Relaxed surfaces of Y4BiTe3PtRh3 (R3m)

Miller indices refer to the conventional cell with roughly a = 9.2 Å, c = 11.3 Å. A slab's termination, or an adsorbate's site, needn't be the most stable one. Unless it was free, the lattice is the bulk crystal's, which may come from another functional.

A (01-12) slab (3 Bi, 3 Pt, 9 Rh, 9 Te and 12 Y atoms), relaxed in r2SCAN+rVV10 with the first 12 atoms held:
36
Lattice="6.5306 0 0 0 9.2382 0 0 0 26.8863" pbc="T T F"
Rh 1.58 0 12.315
Y 3.251 2.305 12.27
Te 6.485 2.272 12.267
Pt 1.614 4.619 12.268
Y 3.251 6.933 12.27
Te 6.485 6.966 12.267
Te 3.271 0 14.537
Y 6.51 0 14.576
Rh 4.911 2.262 14.576
Bi 3.276 4.619 14.62
Y 6.508 4.619 14.582
Rh 4.911 6.976 14.576
Te 6.506 2.351 7.555
Te 6.506 6.888 7.555
Y 3.291 2.332 7.706
Y 3.291 6.906 7.706
Pt 1.68 0 7.759
Rh 1.718 4.619 7.909
Y 0.002 0 9.925
Y 0.028 4.619 9.919
Te 3.352 4.619 9.939
Bi 3.322 0 10.007
Rh 4.864 2.346 9.98
Rh 4.864 6.892 9.98
Pt 1.568 0 16.913
Y 3.246 2.309 16.933
Te 6.505 2.351 16.863
Rh 1.488 4.619 16.903
Y 3.246 6.929 16.933
Te 6.505 6.887 16.863
Rh 4.914 2.337 18.924
Rh 4.914 6.902 18.924
Y 6.42 0 19.15
Y 6.46 4.619 19.146
Te 3.182 4.619 19.263
Bi 3.151 0 19.47

A (11-20) slab (3 Bi, 3 Pt, 9 Rh, 9 Te and 12 Y atoms), relaxed in r2SCAN+rVV10:
36
Lattice="6.5306 0 0 -0.0072 9.2331 0 0 0 29.2515" pbc="T T F"
Te 0.227 7.08 7.584
Rh 4.957 5.171 7.873
Y 3.357 7.017 7.912
Bi 3.221 4.47 9.851
Y 6.479 4.655 9.982
Y 6.462 9.143 9.953
Rh 1.6 6.932 10.108
Te 3.239 9.197 10.061
Pt 1.525 2.245 10.202
Y 3.217 2.232 12.333
Te 6.415 2.216 12.349
Y 3.252 6.815 12.294
Te 6.47 6.853 12.283
Rh 4.944 9.148 12.282
Rh 4.897 4.524 12.365
Rh 1.548 2.273 14.626
Te 3.239 4.494 14.626
Y 6.479 4.534 14.626
Pt 1.609 6.826 14.626
Y 6.51 9.148 14.626
Bi 3.266 9.179 14.626
Y 3.217 2.232 16.918
Te 6.415 2.216 16.902
Rh 4.897 4.524 16.887
Y 3.252 6.815 16.958
Te 6.47 6.853 16.969
Rh 4.944 9.148 16.969
Pt 1.525 2.245 19.05
Rh 1.6 6.932 19.144
Te 3.239 9.197 19.191
Y 6.479 4.655 19.27
Y 6.462 9.143 19.298
Bi 3.221 4.47 19.4
Y 3.357 7.017 21.339
Rh 4.957 5.171 21.378
Te 0.227 7.08 21.667

A (01-12) slab (3 Bi, 3 Pt, 9 Rh, 9 Te and 12 Y atoms), relaxed in r2SCAN+rVV10 with the first 12 atoms held:
36
Lattice="6.5306 0 0 0 9.2382 0 0 0 26.9269" pbc="T T F"
Te 3.271 0 12.267
Y 6.51 0 12.305
Rh 4.911 2.262 12.305
Bi 3.276 4.619 12.349
Y 6.508 4.619 12.312
Rh 4.911 6.976 12.305
Pt 1.611 0 14.614
Y 3.248 2.314 14.616
Te 6.481 2.347 14.612
Y 3.248 6.924 14.616
Te 6.481 6.891 14.612
Rh 1.577 4.619 14.66
Bi 3.189 0 7.476
Te 3.189 4.619 7.575
Y 6.471 0 7.738
Y 6.442 4.619 7.722
Rh 4.932 2.36 7.954
Rh 4.932 6.878 7.954
Rh 1.515 0 10.043
Y 3.258 2.288 9.958
Te 6.518 2.271 10.015
Pt 1.559 4.619 9.995
Y 3.258 6.95 9.958
Te 6.518 6.967 10.015
Bi 3.337 0 16.94
Rh 4.848 2.378 16.899
Te 3.309 4.619 16.877
Rh 4.848 6.861 16.899
Y 0.021 0 16.979
Y 6.519 4.619 16.951
Rh 1.647 0 19.062
Pt 1.695 4.619 19.07
Y 3.263 2.28 19.183
Y 3.263 6.958 19.183
Te 6.482 2.306 19.318
Te 6.482 6.932 19.318

A (10-11) slab (2 Bi, 2 Pt, 6 Rh, 6 Te and 8 Y atoms), relaxed in r2SCAN+rVV10 with the first 10 atoms held:
24
Lattice="6.5306 0 0 -0.0036 6.5306 0 0 0 28.3274" pbc="T T F"
Y 3.251 3.253 12.546
Te 6.485 3.274 12.52
Te 3.271 6.486 12.52
Y 6.51 6.514 12.548
Rh 4.911 4.913 14.147
Pt 1.614 1.615 14.181
Bi 3.276 3.278 15.844
Y 6.508 3.251 15.817
Y 3.248 6.51 15.817
Te 6.481 6.485 15.839
Pt 1.558 1.559 8.07
Bi 3.327 3.328 9.135
Te 6.428 6.432 9.298
Y 6.485 3.285 9.353
Y 3.282 6.487 9.353
Rh 4.896 1.608 10.969
Rh 1.605 4.897 10.969
Rh 4.921 1.569 17.415
Rh 1.567 4.922 17.415
Y 3.228 3.23 19.029
Te 3.189 0.03 19.09
Te 0.028 3.189 19.09
Y 6.5 6.504 19.06
Rh 4.855 4.857 20.181

A (11-23) slab (4 Bi, 4 Pt, 12 Rh, 12 Te and 16 Y atoms), relaxed in r2SCAN+rVV10 with the first 20 atoms held:
48
Lattice="6.5306 0 0 0.0036 14.606 0 0 0 28.4242" pbc="T T F"
Rh 4.914 5.076 12.014
Rh 1.584 12.408 12.074
Te 6.488 14.579 12.747
Y 3.251 0.004 12.76
Bi 3.279 7.298 12.801
Y 6.512 7.309 12.766
Pt 1.614 2.199 13.49
Rh 4.914 9.547 13.504
Y 3.251 4.394 14.223
Te 6.485 4.427 14.23
Te 3.274 11.706 14.183
Y 6.514 11.694 14.219
Rh 4.914 13.84 14.934
Rh 1.58 6.567 14.994
Bi 3.276 1.456 15.721
Y 6.508 1.468 15.685
Te 6.485 8.738 15.667
Y 3.251 8.768 15.68
Rh 4.911 3.706 16.424
Pt 1.614 10.964 16.41
Pt 1.473 14.248 8.071
Te 6.395 1.719 8.26
Y 3.278 1.532 8.534
Rh 1.715 3.652 9.379
Te 6.502 5.871 9.734
Bi 3.288 13.04 9.742
Y 3.309 5.834 9.873
Y 6.455 13.122 9.944
Rh 4.872 0.783 10.639
Pt 1.66 7.984 10.668
Y 0.029 2.945 11.27
Te 3.345 2.967 11.307
Te 6.519 10.241 11.292
Y 3.29 10.253 11.291
Te 6.508 13.181 17.104
Te 3.274 5.849 17.155
Y 0.025 5.858 17.202
Y 3.251 13.144 17.189
Rh 4.906 8.086 17.613
Rh 1.514 0.714 17.838
Y 6.436 10.242 18.547
Y 3.189 2.914 18.551
Te 6.519 2.99 18.599
Bi 3.155 10.099 18.853
Rh 4.909 12.452 19.052
Y 6.387 0.004 19.926
Te 3.078 14.544 20.13
Rh 4.796 1.955 20.31
